Relaxed structures: Imma Zn2SnO4(100) [spinel (110)] on P42/mnm TiO2(110)

1 cell of Zn2SnO4(100) on 3 of TiO2(110), with [010] along [1-10]; the film is strained by +4.0% and +2.5% in the plane and −2.6% along its normal. The learned potential PET-MAD placed the film on the substrate, for up to three pairs of terminations. DFT then relaxed up to 6 Å on each side of the interface, with the rest of the substrate held and the rest of the film rigid, and the same atoms of each slab alone.

The interface (136 O, 16 Sn, 36 Ti and 32 Zn atoms), relaxed in r2SCAN+rVV10:
220
Lattice="0 6.4877 0 -8.8722 0 0 0 0 57.6" pbc="T T F"
O -8.862 6.484 7.21
O -5.905 6.484 7.21
O -2.947 6.484 7.21
Ti -7.375 0.003 8.271
Ti -4.418 0.003 8.271
Ti -1.461 0.003 8.271
O -7.389 2.026 8.337
O -4.431 2.026 8.337
O -1.474 2.026 8.337
O -7.388 4.46 8.343
O -4.43 4.46 8.343
O -1.473 4.46 8.343
Ti -8.869 3.245 8.665
Ti -5.911 3.245 8.665
Ti -2.954 3.245 8.665
O -5.915 0.003 9.748
O -2.957 0.003 9.748
O 0 0.003 9.748
O -5.915 3.242 10.462
O -2.957 3.242 10.462
O 0 3.242 10.462
Ti -8.861 6.487 11.6
Ti -5.903 6.487 11.6
Ti -2.946 6.487 11.6
O -7.394 1.298 11.709
O -4.436 1.298 11.709
O -1.479 1.298 11.709
O -7.394 5.187 11.709
O -4.437 5.187 11.709
O -1.48 5.187 11.709
Ti -7.394 3.243 11.82
Ti -4.437 3.243 11.82
Ti -1.479 3.243 11.82
O -5.915 3.244 12.996
O -2.957 3.244 12.996
O 0 3.244 12.996
O -5.915 0 13.7
O -2.957 0 13.7
O 0 0 13.7
Ti -7.394 0 14.97
Ti -4.436 0 14.97
Ti -1.479 0 14.97
O -7.394 1.974 14.97
O -4.436 1.974 14.97
O -1.479 1.974 14.97
Ti -5.915 3.244 14.97
Ti -2.957 3.244 14.97
Ti 0 3.244 14.97
O -7.394 4.514 14.97
O -4.436 4.514 14.97
O -1.479 4.514 14.97
O -5.915 0 16.24
O -2.957 0 16.24
O 0 0 16.24
O -5.915 3.244 16.944
O -2.957 3.244 16.944
O 0 3.244 16.944
Ti -5.915 0 18.214
Ti -2.957 0 18.214
Ti 0 0 18.214
O -7.394 1.27 18.214
O -4.436 1.27 18.214
O -1.479 1.27 18.214
Ti -7.394 3.244 18.214
Ti -4.436 3.244 18.214
Ti -1.479 3.244 18.214
O -7.394 5.218 18.214
O -4.436 5.218 18.214
O -1.479 5.218 18.214
O -5.915 3.244 19.484
O -2.957 3.244 19.484
O 0 3.244 19.484
O -5.915 0 20.188
O -2.957 0 20.188
O 0 0 20.188
Ti -4.467 6.482 21.322
Ti -2.918 3.234 21.431
O -1.484 4.512 21.444
Ti -1.391 6.483 21.415
O -7.398 1.97 21.49
O -4.442 1.967 21.48
O -1.488 1.971 21.475
Ti -5.901 3.246 21.478
O -7.394 4.514 21.475
O -4.448 4.516 21.461
Ti -7.422 0.012 21.595
Ti -8.848 3.26 21.577
O -2.953 6.463 22.679
O -0.021 6.468 22.731
O -5.908 6.474 22.753
O -2.925 3.303 23.407
O -5.956 3.263 23.469
O -0.005 3.278 23.486
Ti -2.954 6.48 24.434
Ti -4.363 3.362 24.537
O -7.415 1.248 24.716
O -4.366 1.262 24.742
O -4.419 5.24 24.723
Ti -5.995 6.438 24.698
O -1.548 1.252 24.788
Ti -7.433 3.188 24.846
Ti -1.487 3.273 24.937
O -7.412 5.235 24.943
O -1.525 5.251 24.905
Ti -0.081 0.061 25.098
O -3.051 3.172 25.919
O -0.01 3.158 26.025
O -5.91 3.131 26.115
O -5.701 0.181 26.62
Zn -4.444 1.751 26.729
O -0.034 0.28 26.873
Zn -6.63 3.332 27.915
Sn -7.076 6.42 27.963
O -3.403 1.568 28.288
O -3.44 4.839 28.319
Zn -0.755 1.545 28.379
O -7.843 4.711 28.412
O -7.609 1.738 28.582
Sn -3.444 3.252 29.545
Sn -3.492 6.401 29.544
O -1.387 3.015 29.611
O -5.509 3.291 29.633
O -5.662 6.434 29.611
O -1.393 0.066 29.657
Zn -0.455 4.77 29.693
Zn -6.403 1.689 30.233
O -3.558 1.552 30.969
Zn -5.741 4.822 31.039
O -3.537 4.825 31.033
Zn -1.442 1.528 31.185
O -8.007 1.547 31.307
O -7.96 4.79 31.254
O -1.175 0.027 32.6
Zn -4.863 1.556 32.599
O -1.174 3.067 32.597
Sn -7.994 3.168 32.599
O -5.94 3.271 32.599
Zn -2.253 4.78 32.599
O -5.94 6.309 32.598
Sn -7.994 6.411 32.599
O -8.004 1.548 33.968
O -7.985 4.788 33.969
O -3.549 1.544 34.144
Zn -1.34 1.547 34.055
Zn -5.776 4.79 34.056
O -3.567 4.791 34.144
O -1.504 0.027 35.514
Zn -6.689 1.536 35.514
O -1.504 3.066 35.513
Sn -3.558 3.167 35.514
O -5.611 3.271 35.514
Zn -0.427 4.8 35.514
O -5.61 6.31 35.512
Sn -3.558 6.412 35.514
O -3.549 1.545 36.884
O -3.567 4.792 36.883
Zn -1.34 1.546 36.971
Zn -5.776 4.79 36.97
O -8.003 1.547 37.059
O -7.985 4.787 37.059
O -1.175 0.027 38.429
Zn -4.863 1.556 38.429
O -1.174 3.067 38.427
Sn -7.994 3.168 38.429
O -5.94 3.271 38.429
Zn -2.253 4.78 38.429
O -5.94 6.309 38.428
Sn -7.994 6.411 38.428
O -8.004 1.548 39.798
O -7.985 4.788 39.798
Zn -1.34 1.547 39.885
Zn -5.776 4.79 39.885
O -3.549 1.544 39.974
O -3.567 4.791 39.973
O -1.504 0.027 41.344
Zn -6.689 1.536 41.344
O -1.504 3.066 41.342
Sn -3.558 3.167 41.343
O -5.611 3.271 41.344
Zn -0.427 4.8 41.343
O -5.61 6.31 41.341
Sn -3.558 6.412 41.343
O -3.549 1.545 42.713
O -3.567 4.792 42.713
Zn -1.34 1.546 42.8
Zn -5.776 4.79 42.8
O -8.003 1.547 42.888
O -7.985 4.787 42.888
O -1.175 0.027 44.259
Zn -4.863 1.556 44.258
O -1.174 3.067 44.256
Sn -7.994 3.168 44.258
O -5.94 3.271 44.258
Zn -2.253 4.78 44.258
O -5.94 6.309 44.257
Sn -7.994 6.411 44.258
O -8.011 1.542 45.621
O -7.945 4.797 45.587
Zn -1.388 1.554 45.67
Zn -5.752 4.797 45.711
O -3.58 1.521 45.794
O -3.599 4.825 45.844
O -1.489 0.023 47.14
Sn -3.609 3.137 47.146
O -1.531 3.154 47.125
Zn -0.434 4.828 47.061
Zn -6.737 1.556 47.246
O -5.638 3.282 47.19
O -5.59 6.337 47.338
Sn -3.537 6.441 47.266
Zn -1.136 1.556 48.431
O -3.239 1.594 48.503
O -3.55 4.759 48.593
O -8.136 4.881 48.558
Zn -6.059 4.897 48.613
O -8.08 1.678 48.665
Zn -2.259 4.025 49.632
Sn -7.998 3.328 49.779
O -6.21 3.876 50.256
O -1.002 3.003 50.382

The strained slab of Imma Zn2SnO4(100) [spinel (110)] alone (64 O, 16 Sn and 32 Zn atoms), relaxed in r2SCAN+rVV10:
112
Lattice="0 6.4877 0 -8.8722 0 0 0 0 38.4" pbc="T T F"
O -6.311 5.971 7.168
O -0.79 0.79 7.449
Sn -7.959 0.104 7.981
Zn -5.086 5.575 8.415
Zn -1.495 1.56 8.993
O -7.503 1.659 9.141
O -8.231 4.951 9.093
O -3.496 1.51 9.241
Zn -7.121 3.493 9.219
O -3.575 4.856 9.2
O -1.528 3.054 10.43
Sn -3.607 3.175 10.446
O -5.673 3.215 10.541
O -5.535 6.238 10.512
O -1.476 0.074 10.588
Zn -0.577 4.809 10.611
Sn -3.499 6.429 10.632
Zn -6.535 1.358 10.811
O -3.576 1.594 11.943
O -3.543 4.742 11.908
Zn -1.356 1.593 11.987
Zn -5.784 4.767 11.951
O -8.011 1.533 12.121
O -8.002 4.769 12.092
O -1.188 0.019 13.461
Zn -4.877 1.548 13.461
O -1.187 3.058 13.459
Sn -8.007 3.159 13.461
O -5.954 3.263 13.461
Zn -2.267 4.772 13.461
O -5.953 6.301 13.46
Sn -8.008 6.403 13.461
O -8.017 1.54 14.83
O -7.998 4.78 14.831
Zn -1.353 1.538 14.917
Zn -5.789 4.782 14.918
O -3.562 1.535 15.006
O -3.58 4.783 15.006
O -1.518 0.019 16.376
Zn -6.703 1.528 16.376
O -1.517 3.058 16.375
Sn -3.571 3.159 16.375
O -5.624 3.262 16.376
Zn -0.44 4.791 16.376
O -5.624 6.302 16.374
Sn -3.571 6.403 16.376
O -3.562 1.536 17.745
O -3.581 4.784 17.745
Zn -1.353 1.538 17.832
Zn -5.79 4.782 17.832
O -8.017 1.539 17.92
O -7.998 4.779 17.921
O -1.188 0.019 19.291
Zn -4.877 1.548 19.29
O -1.187 3.058 19.288
Sn -8.007 3.159 19.29
O -5.954 3.263 19.291
Zn -2.267 4.772 19.291
O -5.953 6.301 19.289
Sn -8.008 6.403 19.29
O -8.017 1.54 20.66
Zn -1.353 1.538 20.747
O -7.998 4.78 20.66
Zn -5.789 4.782 20.747
O -3.562 1.535 20.835
O -3.58 4.783 20.835
O -1.518 0.019 22.205
Zn -6.703 1.528 22.205
O -1.517 3.058 22.204
Sn -3.571 3.159 22.205
O -5.624 3.262 22.206
Zn -0.44 4.791 22.205
O -5.624 6.302 22.203
Sn -3.571 6.403 22.205
O -3.562 1.536 23.575
O -3.581 4.784 23.574
O -8.017 1.539 23.75
Zn -1.353 1.538 23.662
O -7.998 4.779 23.75
Zn -5.79 4.782 23.661
O -1.188 0.019 25.12
Zn -4.877 1.548 25.12
O -1.187 3.058 25.118
Sn -8.007 3.159 25.12
O -5.954 3.263 25.12
Zn -2.267 4.772 25.12
O -5.953 6.301 25.119
Sn -8.008 6.403 25.119
O -7.958 4.789 26.448
O -8.025 1.533 26.482
Zn -1.402 1.546 26.532
Zn -5.766 4.789 26.573
O -3.593 1.513 26.655
O -3.612 4.817 26.706
Zn -0.448 4.819 27.923
O -1.503 0.015 28.002
Sn -3.623 3.129 28.007
O -1.545 3.145 27.987
Zn -6.751 1.547 28.108
O -5.651 3.274 28.052
Sn -3.55 6.433 28.128
O -5.604 6.328 28.2
Zn -1.149 1.548 29.292
O -3.252 1.586 29.365
O -8.149 4.873 29.419
O -8.093 1.669 29.527
O -3.564 4.751 29.455
Zn -6.073 4.888 29.475
Zn -2.272 4.017 30.494
Sn -8.012 3.32 30.641
O -6.223 3.867 31.117
O -1.016 2.994 31.244

The interface (136 O, 16 Sn, 36 Ti and 32 Zn atoms), relaxed in r2SCAN+rVV10:
220
Lattice="0 6.4877 0 -8.8722 0 0 0 0 57.6" pbc="T T F"
O -8.862 6.484 7.03
O -5.905 6.484 7.03
O -2.947 6.484 7.03
Ti -7.375 0.003 8.092
Ti -4.418 0.003 8.092
Ti -1.461 0.003 8.092
O -7.389 2.026 8.158
O -4.431 2.026 8.158
O -1.474 2.026 8.158
O -7.388 4.46 8.164
O -4.43 4.46 8.164
O -1.473 4.46 8.164
Ti -8.869 3.245 8.486
Ti -5.911 3.245 8.486
Ti -2.954 3.245 8.486
O -5.915 0.003 9.569
O -2.957 0.003 9.569
O 0 0.003 9.569
O -5.915 3.242 10.283
O -2.957 3.242 10.283
O 0 3.242 10.283
Ti -8.861 6.487 11.421
Ti -5.903 6.487 11.421
Ti -2.946 6.487 11.421
O -7.394 1.298 11.53
O -4.436 1.298 11.53
O -1.479 1.298 11.53
O -7.394 5.187 11.529
O -4.437 5.187 11.529
O -1.48 5.187 11.529
Ti -7.394 3.243 11.641
Ti -4.437 3.243 11.641
Ti -1.479 3.243 11.641
O -5.915 3.244 12.817
O -2.957 3.244 12.817
O 0 3.244 12.817
O -5.915 0 13.521
O -2.957 0 13.521
O 0 0 13.521
Ti -7.394 0 14.791
Ti -4.436 0 14.791
Ti -1.479 0 14.791
O -7.394 1.974 14.791
O -4.436 1.974 14.791
O -1.479 1.974 14.791
Ti -5.915 3.244 14.791
Ti -2.957 3.244 14.791
Ti 0 3.244 14.791
O -7.394 4.514 14.791
O -4.436 4.514 14.791
O -1.479 4.514 14.791
O -5.915 0 16.061
O -2.957 0 16.061
O 0 0 16.061
O -5.915 3.244 16.765
O -2.957 3.244 16.765
O 0 3.244 16.765
Ti -5.915 0 18.035
Ti -2.957 0 18.035
Ti 0 0 18.035
O -7.394 1.27 18.035
O -4.436 1.27 18.035
O -1.479 1.27 18.035
Ti -7.394 3.244 18.035
Ti -4.436 3.244 18.035
Ti -1.479 3.244 18.035
O -7.394 5.218 18.035
O -4.436 5.218 18.035
O -1.479 5.218 18.035
O -5.915 3.244 19.305
O -2.957 3.244 19.305
O 0 3.244 19.305
O -5.915 0 20.009
O -2.957 0 20.009
O 0 0 20.009
Ti -7.398 6.483 21.119
O -4.456 4.52 21.236
O -1.467 4.519 21.249
Ti -4.362 0.023 21.312
Ti -1.556 0.021 21.33
O -7.405 1.951 21.329
O -4.444 1.97 21.315
O -1.479 1.974 21.328
Ti -0.004 3.249 21.345
Ti -5.918 3.251 21.302
Ti -2.955 3.295 21.306
O -7.403 4.506 21.265
O -2.962 0 22.529
O -5.93 6.396 22.538
O -0.006 6.404 22.562
O -2.979 3.457 23.223
O -5.912 3.312 23.257
O -0.036 3.328 23.313
Ti -5.92 6.401 24.328
Ti -0.051 6.374 24.362
O -4.598 1.285 24.522
Ti -4.438 3.338 24.454
O -1.32 1.279 24.614
O -7.408 1.205 24.678
Ti -7.451 3.14 24.715
Ti -1.442 3.368 24.69
O -7.403 5.251 24.757
O -4.469 5.321 24.931
O -1.552 5.34 24.921
Ti -2.976 0.551 25.197
O -2.977 2.66 25.543
O -5.925 3.244 25.792
O -0.007 3.284 25.847
O -3.117 0.644 27.074
Zn -5.297 4.205 27.232
O -3.282 4.151 27.344
Sn -3.07 2.415 28.372
O -5.136 2.527 28.544
O -1.091 2.354 28.578
O -5.216 5.607 28.551
Sn -3.032 5.662 28.597
O -1.023 5.714 28.641
Zn -0.23 4.014 28.831
Zn -5.961 0.848 28.882
O -3.185 0.828 29.822
Zn -0.785 0.82 29.813
O -3.137 4.035 29.976
O -7.52 0.802 30.066
O -7.528 4.018 30.064
Zn -5.204 4.01 30.065
O -0.707 2.297 31.435
Zn -1.803 4.024 31.445
Sn -7.548 5.647 31.441
O -5.495 5.565 31.443
Zn -4.371 0.797 31.456
Sn -7.548 2.413 31.463
O -5.497 2.492 31.455
O -0.703 5.755 31.462
O -7.544 0.787 32.809
O -7.525 4.028 32.809
Zn -0.88 0.786 32.896
Zn -5.316 4.029 32.896
O -3.089 0.783 32.984
O -3.107 4.03 32.984
Zn -6.229 0.776 34.355
O -1.044 2.305 34.353
Sn -3.098 2.407 34.354
O -5.151 2.51 34.355
Zn -8.839 4.039 34.354
O -5.15 5.55 34.352
Sn -3.098 5.651 34.354
O -1.044 5.754 34.354
O -3.089 0.784 35.724
O -3.107 4.031 35.724
Zn -0.88 0.785 35.811
Zn -5.316 4.03 35.81
O -7.543 0.786 35.899
O -7.525 4.027 35.899
Zn -4.403 0.795 37.269
O -0.714 2.306 37.267
Sn -7.534 2.407 37.269
O -5.48 2.51 37.269
Zn -1.793 4.02 37.269
O -5.48 5.549 37.268
Sn -7.534 5.651 37.269
O -0.715 5.754 37.27
O -7.544 0.787 38.638
O -7.525 4.028 38.639
Zn -0.88 0.786 38.725
Zn -5.316 4.029 38.726
O -3.089 0.783 38.814
O -3.107 4.03 38.814
Zn -6.229 0.776 40.184
O -1.044 2.305 40.183
Sn -3.098 2.407 40.184
O -5.151 2.51 40.184
Zn -8.839 4.039 40.184
O -5.15 5.55 40.182
Sn -3.098 5.651 40.184
O -1.044 5.754 40.184
O -3.089 0.784 41.554
Zn -0.88 0.785 41.64
Zn -5.316 4.03 41.64
O -3.107 4.031 41.553
O -7.543 0.786 41.729
O -7.525 4.027 41.729
Zn -4.403 0.795 43.099
O -0.714 2.306 43.096
Sn -7.534 2.407 43.098
O -5.48 2.51 43.099
Zn -1.793 4.02 43.099
O -5.48 5.549 43.097
Sn -7.534 5.651 43.098
O -0.715 5.754 43.099
O -7.544 0.787 44.468
O -7.525 4.028 44.468
O -3.089 0.783 44.643
Zn -0.88 0.786 44.555
Zn -5.316 4.029 44.555
O -3.107 4.03 44.643
O -1.052 2.317 46.007
Sn -3.113 2.403 46.002
O -5.152 2.507 46.006
Zn -8.783 4.027 46.021
O -5.152 5.55 46.007
Sn -3.112 5.653 46.002
O -1.051 5.74 46.01
Zn -6.282 0.783 46.057
O -3.084 0.785 47.373
Zn -0.742 0.785 47.362
O -3.087 4.028 47.382
O -7.588 0.783 47.624
O -7.598 4.026 47.596
Zn -5.3 4.026 47.616
Zn -4.71 0.782 48.498
Zn -1.557 4.027 48.599
O -5.474 2.449 48.852
O -5.473 5.603 48.852
O -0.827 2.307 48.958
O -0.825 5.748 48.959
Sn -7.476 2.458 49.088
Sn -7.475 5.596 49.088
Zn -0.785 0.783 50.099
O -7.753 0.783 50.321
O -7.695 4.027 50.291

The strained slab of Imma Zn2SnO4(100) [spinel (110)] alone (64 O, 16 Sn and 32 Zn atoms), relaxed in r2SCAN+rVV10:
112
Lattice="0 6.4877 0 -8.8722 0 0 0 0 38.4" pbc="T T F"
O -3.653 0.835 7.636
O -3.724 4.08 7.613
Zn -5.642 4.08 7.815
Sn -3.453 2.407 8.843
Sn -3.453 5.752 8.843
O -5.657 2.559 8.969
O -5.657 5.601 8.97
O -1.454 2.416 9.075
O -1.455 5.743 9.076
Zn -6.375 0.836 9.352
Zn -0.69 4.079 9.464
O -3.582 0.836 10.33
Zn -1.261 0.836 10.305
O -3.552 4.08 10.312
O -7.925 0.836 10.546
O -7.924 4.08 10.558
Zn -5.579 4.08 10.563
Zn -4.752 0.836 11.912
O -1.117 2.361 11.914
Sn -7.951 2.461 11.926
O -5.894 2.547 11.914
Zn -2.257 4.08 11.877
O -5.895 5.613 11.915
Sn -7.952 5.7 11.926
O -1.117 5.8 11.916
O -7.949 0.839 13.282
O -7.93 4.079 13.283
Zn -1.285 0.837 13.369
Zn -5.721 4.08 13.37
O -3.494 0.834 13.458
O -3.512 4.082 13.458
Zn -6.634 0.827 14.828
O -1.449 2.356 14.827
Sn -3.503 2.458 14.828
O -5.556 2.561 14.828
Zn -0.372 4.09 14.828
O -5.555 5.601 14.826
Sn -3.503 5.702 14.828
O -1.449 5.805 14.828
O -3.494 0.835 16.198
O -3.512 4.082 16.197
Zn -1.285 0.837 16.285
Zn -5.721 4.081 16.284
O -7.948 0.838 16.373
O -7.93 4.078 16.373
Zn -4.808 0.846 17.743
O -1.119 2.357 17.741
Sn -7.939 2.458 17.742
O -5.885 2.561 17.743
Zn -2.198 4.071 17.743
O -5.885 5.6 17.741
Sn -7.939 5.702 17.742
O -1.12 5.805 17.743
O -7.949 0.839 19.112
O -7.93 4.079 19.112
Zn -1.285 0.837 19.199
Zn -5.721 4.08 19.199
O -3.494 0.834 19.287
O -3.512 4.082 19.287
Zn -6.634 0.827 20.658
O -1.449 2.356 20.656
Sn -3.503 2.458 20.657
O -5.556 2.561 20.658
Zn -0.372 4.09 20.657
O -5.555 5.601 20.655
Sn -3.503 5.702 20.657
O -1.449 5.805 20.657
O -3.494 0.835 22.027
O -3.512 4.082 22.026
Zn -1.285 0.837 22.114
Zn -5.721 4.081 22.113
O -7.948 0.838 22.202
O -7.93 4.078 22.202
Zn -4.808 0.846 23.572
O -1.119 2.357 23.57
Sn -7.939 2.458 23.572
O -5.885 2.561 23.572
Zn -2.198 4.071 23.572
O -5.885 5.6 23.571
Sn -7.939 5.702 23.572
O -1.12 5.805 23.573
O -7.949 0.839 24.941
O -7.93 4.079 24.942
Zn -1.285 0.837 25.028
Zn -5.721 4.08 25.029
O -3.494 0.834 25.117
O -3.512 4.082 25.117
Zn -6.687 0.835 26.531
O -1.457 2.368 26.481
Sn -3.517 2.454 26.476
O -5.557 2.558 26.48
Zn -0.316 4.079 26.495
O -5.557 5.601 26.481
Sn -3.517 5.704 26.476
O -1.456 5.792 26.484
O -3.489 0.836 27.846
Zn -1.147 0.837 27.835
O -3.491 4.08 27.855
O -7.993 0.834 28.098
O -8.002 4.078 28.07
Zn -5.704 4.077 28.09
Zn -5.114 0.833 28.972
Zn -1.962 4.079 29.072
O -5.879 2.501 29.325
O -5.878 5.654 29.325
O -1.232 2.358 29.432
O -1.23 5.799 29.432
Sn -7.88 2.509 29.561
Sn -7.88 5.647 29.562
Zn -1.19 0.834 30.573
O -8.158 0.835 30.794
O -8.1 4.078 30.764
